Relaxed structures from a DFT study of H at the coincidence interface of Ru(0001) with β-Si3N4(0001)

They can include metastable forms and reference structures, such as a clean host or a free molecule. Learned potentials proposed many of the starting structures, and made any amorphous part.

A periodic cell (HN96Ru150Si72), relaxed in r2SCAN with the first 67 atoms held:
319
Lattice="13.5215 0 0 -6.7608 11.71 0 0 0 24.551" pbc="T T T"
Ru 2.24 0.791 0.638
Ru 4.955 5.45 0.638
Ru -3.128 5.488 0.618
Ru -0.438 5.472 0.638
Ru 6.314 7.772 0.618
Ru -3.189 10.163 0.618
Ru 4.944 0.763 0.735
Ru -0.457 0.888 0.662
Ru -1.814 3.144 0.735
Ru 6.22 3.066 0.662
Ru 9.002 3.11 0.68
Ru 7.588 5.405 0.707
Ru -1.715 7.775 0.707
Ru 0.995 7.759 0.662
Ru 3.627 7.806 0.735
Ru -0.434 10.147 0.68
Ru -5.877 10.243 0.707
Ru 4.95 10.166 0.68
Ru 7.614 0.785 0.839
Ru 10.392 0.82 0.839
Ru 3.578 3.05 0.823
Ru 0.849 3.183 0.823
Ru 2.329 5.48 0.823
Ru -4.508 7.808 0.788
Ru 2.273 10.108 0.839
N 11.282 1.07 21.818
N 2.063 1.39 21.819
N 6.953 1.432 21.818
N 4.525 4.998 21.819
N 0.169 5.326 21.819
N 8.827 5.316 21.804
N -2.257 8.893 21.804
N 2.044 9.211 21.818
N 6.948 9.215 21.804
Si 9.543 3.704 21.879
Si -1.563 5.524 21.944
Si 5.563 6.399 21.944
Si 5.194 9.401 21.879
Si -1.219 10.318 21.879
Si -4.003 11.5 21.944
N 4.497 0.027 22.009
Si 5.221 1.648 21.953
Si -1.186 2.462 21.953
N -2.228 3.9 22.009
Si 2.723 7.603 21.953
N 4.488 7.787 22.009
N 9.013 0.001 23.216
Si 10.805 0.17 23.215
Si 7.971 1.469 23.215
N 8.974 2.833 23.203
N 2.252 3.904 23.213
Si 8.375 6.158 23.232
N -4.508 7.808 23.184
Si -2.761 8.08 23.232
Si 7.904 9.185 23.232
Si 1.502 10.075 23.215
N -0.181 10.261 23.203
N 4.724 10.329 23.203
Si 1.597 2.174 23.281
Si 4.079 4.202 23.281
Si 1.082 5.337 23.281
N -0.166 2.264 23.372
N 4.882 2.631 23.372
N -2.109 6.414 23.38
N 6.606 6.427 23.38
N 2.041 6.818 23.372
N -4.501 10.583 23.38
Ru 10.341 3.922 2.736
Ru 4.986 8.603 2.736
Ru -1.804 10.901 2.736
Ru 0.916 1.542 2.779
Ru 3.597 1.51 2.807
Ru 6.29 1.571 2.787
Ru 11.736 1.579 2.787
Ru -0.492 3.94 2.808
Ru 2.254 3.905 2.82
Ru 4.968 3.926 2.78
Ru 7.651 3.891 2.762
Ru -1.826 6.236 2.843
Ru 0.879 6.245 2.779
Ru 9.013 6.203 2.756
Ru 3.657 6.265 2.808
Ru 6.314 6.271 2.841
Ru -3.115 8.609 2.757
Ru -0.431 8.588 2.763
Ru 2.259 8.567 2.786
Ru 7.626 8.614 2.756
Ru -4.487 10.917 2.843
Ru 6.301 10.948 2.762
Ru 8.995 1.582 2.864
Ru 0.896 10.903 2.863
Ru 3.633 10.941 2.863
Ru -0.453 0.784 4.924
Ru 2.251 0.778 4.91
Ru 4.961 0.773 4.933
Ru 7.649 0.779 4.934
Ru 10.369 0.794 4.932
Ru 0.888 3.117 4.926
Ru 3.617 3.117 4.928
Ru 6.309 3.122 4.924
Ru 9.016 3.145 4.921
Ru 11.708 3.123 4.933
Ru -0.453 5.47 4.91
Ru 2.253 5.48 4.927
Ru 4.962 5.465 4.911
Ru 7.666 5.459 4.905
Ru 10.357 5.455 4.921
Ru -4.508 7.808 4.904
Ru -1.801 7.816 4.903
Ru 0.903 7.807 4.924
Ru 3.609 7.817 4.932
Ru 6.304 7.819 4.92
Ru -3.143 10.147 4.92
Ru -0.471 10.142 4.923
Ru 2.261 10.139 4.933
Ru 4.974 10.135 4.922
Ru 7.652 10.15 4.905
Ru 2.255 3.906 7.047
Ru 9.021 6.265 7.045
Ru -3.17 8.586 7.045
Ru 7.676 8.577 7.045
Ru 0.901 1.569 7.093
Ru 3.611 1.584 7.095
Ru 6.312 1.587 7.09
Ru 9.023 1.567 7.086
Ru 11.743 1.554 7.09
Ru -0.434 3.892 7.095
Ru 4.956 3.901 7.091
Ru 7.668 3.904 7.062
Ru 10.38 3.89 7.067
Ru 0.909 6.247 7.092
Ru 3.589 6.241 7.094
Ru 6.319 6.243 7.08
Ru -1.799 6.255 7.079
Ru -0.45 8.594 7.061
Ru 2.237 8.577 7.089
Ru 4.942 8.588 7.068
Ru -4.511 10.93 7.08
Ru -1.795 10.949 7.067
Ru 0.898 10.935 7.083
Ru 3.608 10.926 7.085
Ru 6.308 10.93 7.06
Ru 10.354 5.471 9.148
Ru 6.321 7.817 9.149
Ru -3.152 10.136 9.149
Ru -0.428 0.748 9.248
Ru 2.251 0.805 9.163
Ru 7.664 0.799 9.209
Ru 10.381 0.775 9.21
Ru 4.965 0.853 9.212
Ru -1.745 3.083 9.211
Ru 9.019 3.128 9.189
Ru 6.329 3.16 9.248
Ru -0.429 5.458 9.164
Ru 4.942 5.453 9.164
Ru 7.727 5.459 9.153
Ru -4.507 7.808 9.235
Ru 0.863 7.807 9.248
Ru 3.541 7.779 9.211
Ru -1.827 7.865 9.151
Ru 2.24 10.142 9.208
Ru 4.962 10.147 9.188
Ru 7.624 10.099 9.152
Ru -0.456 10.15 9.188
Ru 0.903 3.091 9.266
Ru 3.636 3.14 9.267
Ru 2.225 5.483 9.266
Ru -1.84 6.28 11.111
Ru 6.365 6.267 11.113
Ru -4.516 10.88 11.111
Ru 9.045 1.534 11.242
Ru 10.496 3.907 11.221
Ru 4.897 8.48 11.222
Ru 3.569 10.925 11.24
Ru -1.863 11.038 11.22
Ru 0.913 10.968 11.239
Ru 11.727 1.424 11.295
Ru 6.431 1.639 11.295
Ru 2.255 3.904 11.261
Ru 7.695 3.997 11.325
Ru 9.045 6.189 11.31
Ru -3.113 8.642 11.312
Ru -0.544 8.576 11.316
Ru 7.598 8.597 11.312
Ru 2.133 8.654 11.295
Ru 6.377 10.858 11.319
Ru 0.969 1.507 11.36
Ru 3.568 1.656 11.384
Ru -0.345 3.902 11.385
Ru 4.977 3.991 11.358
Ru 0.826 6.223 11.358
Ru 3.548 6.165 11.38
H 9.013 0.001 12.265
N 2.1 1.389 13.223
N 4.511 5.029 13.223
N 0.151 5.297 13.222
N 8.668 5.282 13.226
N -2.152 8.773 13.229
N 7.001 9.37 13.227
N 11.336 1.212 13.338
N 6.806 1.408 13.337
Si 5.102 1.556 13.339
Si -1.205 2.613 13.338
Si 9.378 3.718 13.313
Si -1.584 5.591 13.283
Si 5.632 6.384 13.283
Si 2.863 7.547 13.339
N 2.143 9.097 13.338
Si 5.292 9.536 13.314
Si -1.151 10.168 13.315
Si -4.049 11.449 13.283
N 11.141 3.978 13.359
N 4.633 7.88 13.358
N -2.254 11.567 13.359
N 2.254 3.905 14.518
N 9.014 0.002 14.602
Si 10.767 0.26 14.637
Si 7.914 1.39 14.637
Si 1.572 2.296 14.622
Si 3.988 4.119 14.621
Si 1.201 5.3 14.621
Si 8.28 6.205 14.639
N -4.508 7.807 14.576
Si -2.754 7.974 14.64
Si 7.993 9.244 14.64
Si 1.601 10.064 14.637
N -0.169 2.53 14.732
N 4.656 2.494 14.733
N 8.937 2.828 14.712
N -2.045 6.393 14.746
N 6.557 6.382 14.746
N 2.273 6.691 14.732
N -0.156 10.231 14.712
N 4.74 10.365 14.712
N -4.513 10.648 14.746
N 4.516 0.004 16.113
N 11.274 1.059 16.122
N 2.022 1.431 16.099
N 6.968 1.43 16.123
Si 5.218 1.626 16.148
Si -1.203 2.477 16.147
Si 9.499 3.711 16.12
N 11.265 3.896 16.113
N 4.511 4.941 16.099
N 0.226 5.343 16.099
N 8.783 5.329 16.091
Si -1.535 5.511 16.145
Si 5.537 6.382 16.145
Si 2.744 7.612 16.147
N 4.5 7.815 16.113
N -2.246 8.847 16.092
N 2.039 9.225 16.123
N 6.983 9.247 16.092
Si 5.223 9.437 16.12
Si -1.202 10.277 16.12
Si -4.005 11.531 16.145
N 9.014 0.001 17.543
Si 10.771 0.196 17.543
Si 7.967 1.426 17.543
Si 1.539 2.289 17.54
N 2.253 3.905 17.521
Si 4.009 4.094 17.54
Si 1.21 5.331 17.54
Si 8.296 6.192 17.529
N -4.508 7.808 17.519
Si -2.75 7.995 17.529
Si 7.973 9.237 17.529
Si 1.543 10.092 17.544
N -0.219 2.463 17.586
N 4.737 2.485 17.586
N 8.996 2.867 17.556
N -2.016 6.383 17.579
N 6.533 6.362 17.579
N 2.24 6.766 17.586
N -0.22 10.264 17.557
N 4.743 10.293 17.556
N -4.52 10.679 17.579
N 4.504 0.003 19.03
N 11.288 1.037 18.985
N 2.017 1.423 18.984
N 6.979 1.453 18.985
Si 5.219 1.621 19.029
Si -1.208 2.477 19.029
Si 9.513 3.716 18.99
N -2.251 3.906 19.03
N 4.52 4.941 18.984
N 0.222 5.35 18.984
N 8.776 5.327 18.968
Si -1.538 5.521 19.023
Si 5.548 6.38 19.023
Si 2.747 7.615 19.029
N 4.506 7.805 19.03
N -2.24 8.843 18.968
N 2.013 9.224 18.985
N 6.983 9.254 18.968
Si 5.22 9.422 18.99
Si -1.214 10.286 18.99
Si -4.012 11.523 19.023
N 9.013 0.001 20.443
Si 10.776 0.181 20.409
Si 7.976 1.438 20.409
Si 1.538 2.287 20.419
N 9.018 2.867 20.421
N 2.252 3.905 20.442
Si 4.011 4.095 20.418
Si 1.208 5.332 20.418
Si 8.296 6.195 20.397
N -4.508 7.808 20.418
Si -2.753 7.993 20.397
Si 7.975 9.235 20.397
Si 1.527 10.094 20.409
N -0.232 10.282 20.421
N 4.733 10.274 20.42
N -0.216 2.464 20.472
N 4.735 2.487 20.472
N -2.03 6.383 20.467
N 6.54 6.374 20.467
N 2.24 6.763 20.472
N -4.513 10.666 20.467

A periodic cell (HN96Ru150Si72), relaxed in r2SCAN with the first 67 atoms held:
319
Lattice="13.5215 0 0 -6.7608 11.71 0 0 0 24.551" pbc="T T T"
Ru 2.24 0.791 0.638
Ru 4.955 5.45 0.638
Ru -3.128 5.488 0.618
Ru -0.438 5.472 0.638
Ru 6.314 7.772 0.618
Ru -3.189 10.163 0.618
Ru 4.944 0.763 0.735
Ru -0.457 0.888 0.662
Ru -1.814 3.144 0.735
Ru 6.22 3.066 0.662
Ru 9.002 3.11 0.68
Ru 7.588 5.405 0.707
Ru -1.715 7.775 0.707
Ru 0.995 7.759 0.662
Ru 3.627 7.806 0.735
Ru -0.434 10.147 0.68
Ru -5.877 10.243 0.707
Ru 4.95 10.166 0.68
Ru 7.614 0.785 0.839
Ru 10.392 0.82 0.839
Ru 3.578 3.05 0.823
Ru 0.849 3.183 0.823
Ru 2.329 5.48 0.823
Ru -4.508 7.808 0.788
Ru 2.273 10.108 0.839
N 11.282 1.07 21.818
N 2.063 1.39 21.819
N 6.953 1.432 21.818
N 4.525 4.998 21.819
N 0.169 5.326 21.819
N 8.827 5.316 21.804
N -2.257 8.893 21.804
N 2.044 9.211 21.818
N 6.948 9.215 21.804
Si 9.543 3.704 21.879
Si -1.563 5.524 21.944
Si 5.563 6.399 21.944
Si 5.194 9.401 21.879
Si -1.219 10.318 21.879
Si -4.003 11.5 21.944
N 4.497 0.027 22.009
Si 5.221 1.648 21.953
Si -1.186 2.462 21.953
N -2.228 3.9 22.009
Si 2.723 7.603 21.953
N 4.488 7.787 22.009
N 9.013 0.001 23.216
Si 10.805 0.17 23.215
Si 7.971 1.469 23.215
N 8.974 2.833 23.203
N 2.252 3.904 23.213
Si 8.375 6.158 23.232
N -4.508 7.808 23.184
Si -2.761 8.08 23.232
Si 7.904 9.185 23.232
Si 1.502 10.075 23.215
N -0.181 10.261 23.203
N 4.724 10.329 23.203
Si 1.597 2.174 23.281
Si 4.079 4.202 23.281
Si 1.082 5.337 23.281
N -0.166 2.264 23.372
N 4.882 2.631 23.372
N -2.109 6.414 23.38
N 6.606 6.427 23.38
N 2.041 6.818 23.372
N -4.501 10.583 23.38
Ru 10.337 3.922 2.736
Ru 4.982 8.603 2.735
Ru -1.807 10.901 2.736
Ru 0.912 1.544 2.776
Ru 3.594 1.51 2.806
Ru 6.286 1.571 2.787
Ru 11.732 1.581 2.786
Ru -0.497 3.942 2.805
Ru 2.251 3.906 2.819
Ru 4.965 3.927 2.779
Ru 7.647 3.891 2.762
Ru -1.83 6.237 2.842
Ru 0.874 6.246 2.779
Ru 9.008 6.203 2.756
Ru 3.653 6.265 2.807
Ru 6.309 6.27 2.84
Ru -3.12 8.61 2.756
Ru -0.435 8.588 2.764
Ru 2.254 8.568 2.784
Ru 7.622 8.614 2.755
Ru -4.489 10.919 2.84
Ru 6.297 10.948 2.76
Ru 8.989 1.585 2.862
Ru 0.89 10.903 2.861
Ru 3.629 10.941 2.859
Ru 2.242 0.781 4.904
Ru 4.953 0.774 4.935
Ru 7.638 0.781 4.931
Ru 10.361 0.798 4.925
Ru 13.059 0.788 4.919
Ru 0.879 3.12 4.922
Ru 3.609 3.118 4.926
Ru 6.301 3.122 4.926
Ru 9.006 3.146 4.921
Ru 11.699 3.126 4.933
Ru -0.461 5.472 4.909
Ru 2.245 5.481 4.924
Ru 4.955 5.466 4.909
Ru 7.658 5.459 4.904
Ru 10.348 5.457 4.92
Ru -1.809 7.818 4.903
Ru 0.893 7.808 4.925
Ru 3.599 7.817 4.929
Ru 6.297 7.821 4.913
Ru 9.006 7.809 4.903
Ru -3.15 10.146 4.918
Ru -0.479 10.142 4.923
Ru 2.252 10.137 4.928
Ru 4.962 10.136 4.918
Ru 7.645 10.152 4.9
Ru 2.243 3.908 7.043
Ru 9.006 6.266 7.043
Ru -3.185 8.588 7.05
Ru 7.66 8.577 7.038
Ru 6.289 10.932 7.044
Ru 0.893 1.574 7.084
Ru 3.599 1.585 7.092
Ru 6.301 1.585 7.09
Ru 9.006 1.569 7.085
Ru 11.718 1.559 7.08
Ru -0.447 3.896 7.091
Ru 4.943 3.903 7.088
Ru 7.658 3.905 7.066
Ru 10.361 3.894 7.07
Ru 0.895 6.249 7.089
Ru 3.577 6.242 7.089
Ru 6.307 6.244 7.075
Ru -1.813 6.259 7.08
Ru -0.466 8.601 7.068
Ru 2.221 8.584 7.084
Ru 4.928 8.589 7.064
Ru -4.52 10.935 7.069
Ru -1.809 10.947 7.07
Ru 0.883 10.938 7.084
Ru 3.581 10.932 7.075
Ru 10.335 5.479 9.148
Ru 6.304 7.824 9.142
Ru 7.602 10.125 9.116
Ru 2.234 0.806 9.161
Ru 7.648 0.798 9.215
Ru 10.358 0.781 9.204
Ru 13.078 0.76 9.2
Ru 4.945 0.856 9.213
Ru -1.763 3.094 9.203
Ru 9.002 3.116 9.21
Ru 6.314 3.164 9.248
Ru -0.444 5.46 9.162
Ru 4.928 5.454 9.16
Ru 7.712 5.462 9.154
Ru 0.844 7.809 9.245
Ru 3.525 7.777 9.204
Ru 8.998 7.813 9.235
Ru -1.846 7.871 9.156
Ru -3.175 10.141 9.152
Ru 2.212 10.147 9.208
Ru -0.463 10.161 9.211
Ru 4.925 10.151 9.171
Ru 0.888 3.093 9.257
Ru 3.619 3.14 9.261
Ru 2.21 5.484 9.257
Ru -1.852 6.281 11.114
Ru 6.348 6.268 11.108
Ru -4.562 10.875 11.115
Ru 10.484 3.922 11.214
Ru 4.887 8.492 11.207
Ru 3.541 10.939 11.233
Ru 6.262 10.87 11.229
Ru -1.898 11.039 11.22
Ru 11.715 1.424 11.272
Ru 9.025 1.511 11.265
Ru 6.412 1.643 11.288
Ru 2.237 3.903 11.252
Ru 4.955 3.989 11.345
Ru 7.68 4.006 11.329
Ru 9.03 6.192 11.312
Ru -3.142 8.645 11.317
Ru -0.564 8.571 11.332
Ru 7.603 8.643 11.261
Ru 2.116 8.659 11.282
Ru 0.904 10.983 11.267
Ru 0.947 1.5 11.364
Ru 3.55 1.661 11.391
Ru -0.361 3.895 11.371
Ru 0.813 6.219 11.351
Ru 3.53 6.17 11.366
N 2.106 1.374 13.226
N 4.485 4.985 13.229
N 0.174 5.282 13.216
N 8.681 5.262 13.231
N -2.145 8.745 13.229
N 11.298 1.211 13.316
N 6.819 1.352 13.325
Si 5.105 1.519 13.332
Si -1.204 2.59 13.322
Si 9.392 3.697 13.309
Si -1.56 5.569 13.275
Si 5.598 6.314 13.273
Si 2.888 7.56 13.324
N 4.655 7.879 13.336
N 2.17 9.115 13.32
Si 5.378 9.557 13.275
Si -1.149 10.147 13.307
Si -4.063 11.427 13.279
N 11.154 3.963 13.354
N 7.068 8.992 13.406
N -2.264 11.536 13.361
H 6.973 7.98 13.497
N 2.256 3.885 14.536
Si 10.789 0.24 14.619
Si 7.929 1.368 14.627
Si 1.572 2.279 14.621
Si 3.988 4.084 14.631
Si 1.219 5.293 14.617
Si 1.607 10.053 14.625
N 2.273 11.691 14.556
N -0.171 2.497 14.721
N 4.674 2.467 14.729
N 8.943 2.811 14.711
Si 8.305 6.149 14.66
N 6.567 6.339 14.732
N -2 6.362 14.746
N 2.289 6.694 14.717
N -4.446 7.743 14.654
Si -2.702 7.933 14.652
N -0.15 10.212 14.706
N 4.832 10.368 14.695
Si 8.096 9.18 14.78
N -4.522 10.636 14.761
N 11.279 1.041 16.112
N 2.028 1.418 16.103
N 6.984 1.406 16.116
Si 5.233 1.607 16.146
Si -1.195 2.454 16.141
Si 9.514 3.682 16.125
N 11.277 3.874 16.114
N 4.52 4.924 16.099
N 0.247 5.325 16.098
N 8.792 5.295 16.112
Si -1.512 5.484 16.148
Si 5.549 6.364 16.142
Si 2.762 7.604 16.138
N 4.523 7.805 16.101
N -2.222 8.827 16.097
N 2.057 9.22 16.113
Si 5.257 9.424 16.119
Si -1.188 10.261 16.119
N -2.236 11.695 16.117
N 7.017 9.213 16.154
Si -3.995 11.526 16.159
Si 10.782 0.182 17.537
Si 7.977 1.409 17.542
Si 1.547 2.279 17.543
N 2.265 3.893 17.527
Si 4.021 4.081 17.542
Si 1.226 5.321 17.54
Si 8.308 6.176 17.54
N -4.49 7.792 17.546
Si -2.731 7.978 17.535
Si 1.555 10.08 17.538
N 2.265 11.697 17.532
N -0.211 2.448 17.582
N 4.751 2.472 17.582
N 9.01 2.846 17.562
N 6.544 6.349 17.577
N -2.002 6.365 17.576
N 2.255 6.759 17.579
Si 7.994 9.222 17.583
N -0.208 10.254 17.555
N 4.761 10.282 17.551
N -4.504 10.668 17.594
N 11.294 1.027 18.979
N 2.024 1.417 18.988
N 6.988 1.443 18.983
Si 5.229 1.614 19.03
Si -1.202 2.468 19.026
Si 9.52 3.704 18.994
N -2.244 3.896 19.03
N 4.528 4.933 18.983
N 0.232 5.343 18.982
N 8.782 5.314 18.976
Si -1.529 5.511 19.024
Si 5.555 6.372 19.021
Si 2.755 7.609 19.026
N 4.514 7.798 19.026
N -2.227 8.834 18.969
N 2.021 9.217 18.983
N 6.989 9.247 18.994
Si 5.225 9.415 18.993
Si -1.203 10.279 18.99
Si -4 11.52 19.033
N -2.246 11.707 19.033
Si 10.779 0.179 20.408
Si 7.979 1.433 20.411
Si 1.541 2.285 20.419
N 9.022 2.861 20.423
N 2.256 3.902 20.443
Si 4.014 4.092 20.419
Si 1.213 5.329 20.421
Si 8.3 6.192 20.4
N -4.502 7.804 20.424
Si -2.747 7.989 20.399
Si 7.983 9.231 20.414
Si 1.532 10.09 20.407
N -0.226 10.278 20.421
N 4.733 10.271 20.419
N 2.256 11.707 20.439
N -0.214 2.46 20.471
N 4.739 2.484 20.469
N -2.025 6.378 20.464
N 6.543 6.371 20.467
N 2.244 6.76 20.47
N -4.506 10.662 20.472

A periodic cell (HN96Ru150Si72), relaxed in r2SCAN with the first 67 atoms held:
319
Lattice="13.5215 0 0 -6.7608 11.71 0 0 0 24.551" pbc="T T T"
Ru 2.24 0.791 0.638
Ru 4.955 5.45 0.638
Ru -3.128 5.488 0.618
Ru -0.438 5.472 0.638
Ru 6.314 7.772 0.618
Ru -3.189 10.163 0.618
Ru 4.944 0.763 0.735
Ru -0.457 0.888 0.662
Ru -1.814 3.144 0.735
Ru 6.22 3.066 0.662
Ru 9.002 3.11 0.68
Ru 7.588 5.405 0.707
Ru -1.715 7.775 0.707
Ru 0.995 7.759 0.662
Ru 3.627 7.806 0.735
Ru -0.434 10.147 0.68
Ru -5.877 10.243 0.707
Ru 4.95 10.166 0.68
Ru 7.614 0.785 0.839
Ru 10.392 0.82 0.839
Ru 3.578 3.05 0.823
Ru 0.849 3.183 0.823
Ru 2.329 5.48 0.823
Ru -4.508 7.808 0.788
Ru 2.273 10.108 0.839
N 11.282 1.07 21.818
N 2.063 1.39 21.819
N 6.953 1.432 21.818
N 4.525 4.998 21.819
N 0.169 5.326 21.819
N 8.827 5.316 21.804
N -2.257 8.893 21.804
N 2.044 9.211 21.818
N 6.948 9.215 21.804
Si 9.543 3.704 21.879
Si -1.563 5.524 21.944
Si 5.563 6.399 21.944
Si 5.194 9.401 21.879
Si -1.219 10.318 21.879
Si -4.003 11.5 21.944
N 4.497 0.027 22.009
Si 5.221 1.648 21.953
Si -1.186 2.462 21.953
N -2.228 3.9 22.009
Si 2.723 7.603 21.953
N 4.488 7.787 22.009
N 9.013 0.001 23.216
Si 10.805 0.17 23.215
Si 7.971 1.469 23.215
N 8.974 2.833 23.203
N 2.252 3.904 23.213
Si 8.375 6.158 23.232
N -4.508 7.808 23.184
Si -2.761 8.08 23.232
Si 7.904 9.185 23.232
Si 1.502 10.075 23.215
N -0.181 10.261 23.203
N 4.724 10.329 23.203
Si 1.597 2.174 23.281
Si 4.079 4.202 23.281
Si 1.082 5.337 23.281
N -0.166 2.264 23.372
N 4.882 2.631 23.372
N -2.109 6.414 23.38
N 6.606 6.427 23.38
N 2.041 6.818 23.372
N -4.501 10.583 23.38
Ru 10.339 3.924 2.737
Ru 4.984 8.604 2.736
Ru -1.806 10.903 2.736
Ru 0.914 1.544 2.78
Ru 3.595 1.511 2.807
Ru 6.288 1.572 2.788
Ru 11.734 1.582 2.787
Ru -0.495 3.943 2.806
Ru 2.253 3.907 2.82
Ru 4.966 3.928 2.78
Ru 7.649 3.893 2.763
Ru -1.828 6.239 2.844
Ru 0.876 6.248 2.779
Ru 9.01 6.205 2.757
Ru 3.655 6.266 2.808
Ru 6.311 6.272 2.841
Ru -3.118 8.612 2.757
Ru -0.433 8.59 2.764
Ru 2.256 8.569 2.785
Ru 7.625 8.616 2.757
Ru -4.489 10.919 2.846
Ru 6.3 10.95 2.762
Ru 8.992 1.586 2.862
Ru 0.892 10.905 2.862
Ru 3.632 10.942 2.861
Ru 2.246 0.782 4.911
Ru 4.956 0.777 4.937
Ru 7.641 0.784 4.931
Ru 10.365 0.801 4.926
Ru 13.064 0.789 4.925
Ru 0.883 3.121 4.924
Ru 3.613 3.12 4.928
Ru 6.305 3.125 4.928
Ru 9.01 3.149 4.922
Ru 11.703 3.128 4.934
Ru -0.458 5.475 4.91
Ru 2.248 5.483 4.926
Ru 4.959 5.468 4.911
Ru 7.662 5.462 4.906
Ru 10.351 5.46 4.923
Ru -1.805 7.82 4.904
Ru 0.897 7.811 4.926
Ru 3.603 7.82 4.93
Ru 6.3 7.823 4.915
Ru 9.009 7.812 4.907
Ru -0.476 10.145 4.924
Ru 2.255 10.14 4.93
Ru 4.968 10.138 4.919
Ru -3.148 10.15 4.924
Ru 7.649 10.155 4.908
Ru 2.249 3.913 7.044
Ru 9.012 6.272 7.048
Ru -3.18 8.592 7.047
Ru 7.666 8.579 7.045
Ru 0.897 1.578 7.094
Ru 3.604 1.59 7.097
Ru 6.305 1.591 7.092
Ru 9.012 1.573 7.085
Ru 11.726 1.563 7.082
Ru -0.441 3.9 7.092
Ru 4.948 3.907 7.09
Ru 7.665 3.91 7.067
Ru 10.368 3.898 7.073
Ru 3.581 6.247 7.091
Ru 6.312 6.25 7.08
Ru -1.806 6.264 7.081
Ru 0.902 6.254 7.091
Ru -0.46 8.606 7.071
Ru 2.226 8.588 7.086
Ru 4.936 8.591 7.063
Ru -4.519 10.936 7.086
Ru 0.888 10.943 7.084
Ru 3.589 10.937 7.074
Ru 6.297 10.933 7.05
Ru -1.804 10.951 7.072
Ru 6.309 7.829 9.149
Ru 7.609 10.106 9.147
Ru -0.44 0.762 9.222
Ru 2.243 0.815 9.173
Ru 7.655 0.803 9.214
Ru 10.364 0.785 9.203
Ru 4.952 0.859 9.214
Ru -1.755 3.097 9.204
Ru 9.009 3.121 9.21
Ru 6.321 3.172 9.247
Ru -0.436 5.467 9.164
Ru 4.931 5.46 9.161
Ru 7.719 5.467 9.155
Ru 10.345 5.484 9.151
Ru 0.852 7.815 9.248
Ru 3.529 7.785 9.207
Ru 9 7.825 9.243
Ru -1.838 7.874 9.156
Ru -3.164 10.141 9.153
Ru -0.457 10.167 9.213
Ru 2.221 10.153 9.21
Ru 4.924 10.15 9.164
Ru 0.896 3.101 9.257
Ru 3.629 3.144 9.267
Ru 2.219 5.49 9.265
Ru -1.844 6.287 11.116
Ru 6.354 6.277 11.105
Ru 10.493 3.926 11.217
Ru 4.89 8.504 11.219
Ru -4.536 10.885 11.152
Ru 3.554 10.947 11.232
Ru 6.272 10.868 11.24
Ru -1.885 11.048 11.224
Ru 11.707 1.44 11.275
Ru 9.033 1.515 11.262
Ru 6.421 1.652 11.283
Ru 2.248 3.909 11.258
Ru 7.688 4.016 11.33
Ru 9.037 6.201 11.311
Ru -3.125 8.646 11.319
Ru -0.557 8.576 11.333
Ru 7.585 8.603 11.34
Ru 2.124 8.669 11.288
Ru 0.914 10.99 11.269
Ru 0.952 1.545 11.39
Ru 3.566 1.673 11.402
Ru -0.353 3.908 11.37
Ru 4.97 4.003 11.355
Ru 0.821 6.227 11.354
Ru 3.542 6.175 11.378
H -5.831 11.441 12.207
N 2.181 1.418 13.241
N 4.525 5.028 13.224
N 0.176 5.294 13.22
N 8.679 5.274 13.226
N -2.129 8.761 13.228
N 11.325 1.211 13.319
N 6.841 1.373 13.316
Si 5.129 1.545 13.334
Si -1.186 2.597 13.326
Si 9.399 3.714 13.312
Si -1.558 5.581 13.281
Si 5.648 6.383 13.287
Si 2.875 7.555 13.331
N 4.639 7.873 13.35
N 2.165 9.114 13.322
N 7.045 9.166 13.296
Si 5.373 9.504 13.323
Si -1.124 10.156 13.31
Si -4.007 11.453 13.306
N 11.164 3.97 13.353
N -2.222 11.555 13.369
N 2.275 3.91 14.533
Si 10.794 0.242 14.619
Si 7.94 1.38 14.626
Si 1.603 2.301 14.627
Si 4.011 4.114 14.621
Si 1.222 5.303 14.622
Si 8.302 6.188 14.647
N -4.456 7.773 14.615
Si -2.714 7.955 14.647
Si 1.619 10.061 14.63
N 2.279 11.701 14.552
N -0.149 2.509 14.722
N 4.695 2.492 14.727
N 8.953 2.822 14.709
N -2.007 6.379 14.746
N 6.577 6.365 14.75
N 2.283 6.703 14.727
Si 8.037 9.191 14.677
N -0.136 10.221 14.713
N 4.792 10.357 14.701
N -4.503 10.636 14.748
N 11.29 1.046 16.11
N 2.041 1.427 16.104
N 6.99 1.415 16.113
Si 5.239 1.619 16.144
Si -1.185 2.463 16.139
Si 9.517 3.7 16.121
N -2.238 3.883 16.11
N 4.526 4.937 16.101
N 0.247 5.332 16.1
N 8.799 5.314 16.1
Si -1.513 5.497 16.146
Si 5.556 6.375 16.146
Si 2.764 7.611 16.145
N 4.521 7.81 16.111
N -2.22 8.838 16.095
N 2.061 9.227 16.118
N 7.011 9.229 16.115
Si 5.253 9.429 16.12
Si -1.184 10.271 16.12
N -2.229 11.707 16.113
Si -3.991 11.523 16.151
Si 10.787 0.189 17.535
Si 7.982 1.418 17.54
Si 1.552 2.284 17.543
N 2.267 3.899 17.526
Si 4.024 4.089 17.539
Si 1.226 5.326 17.541
Si 8.312 6.184 17.533
N -4.49 7.8 17.532
Si -2.733 7.987 17.53
Si 7.991 9.229 17.547
Si 1.557 10.088 17.54
N 2.269 11.705 17.531
N -0.206 2.453 17.583
N 4.755 2.481 17.581
N 9.012 2.858 17.557
N -2.001 6.374 17.576
N 6.548 6.356 17.582
N 2.254 6.764 17.583
N -0.205 10.261 17.558
N 4.761 10.288 17.553
N -4.504 10.673 17.586
N 4.514 0 19.031
N 11.296 1.032 18.979
N 2.026 1.42 18.988
N 6.99 1.448 18.98
Si 5.23 1.618 19.027
Si -1.199 2.472 19.025
Si 9.522 3.71 18.992
N -2.242 3.901 19.029
N 4.529 4.938 18.984
N 0.232 5.346 18.983
N 8.785 5.32 18.973
Si -1.529 5.516 19.023
Si 5.557 6.376 19.023
Si 2.757 7.613 19.029
N 4.515 7.801 19.03
N -2.228 8.838 18.968
N 2.023 9.222 18.984
N 6.992 9.251 18.977
Si 5.23 9.419 18.991
Si -1.203 10.283 18.99
Si -4.001 11.521 19.028
N 9.018 0 20.44
Si 10.78 0.18 20.406
Si 7.98 1.435 20.41
Si 1.542 2.286 20.419
N 9.023 2.864 20.421
N 2.257 3.903 20.443
Si 4.015 4.093 20.418
Si 1.213 5.33 20.42
Si 8.301 6.194 20.398
N -4.503 7.806 20.421
Si -2.748 7.991 20.397
Si 7.981 9.233 20.404
Si 1.532 10.093 20.408
N -0.226 10.28 20.422
N 4.736 10.273 20.419
N -0.213 2.462 20.472
N 4.741 2.485 20.469
N -2.025 6.38 20.465
N 6.544 6.373 20.469
N 2.244 6.762 20.472
N -4.507 10.664 20.47
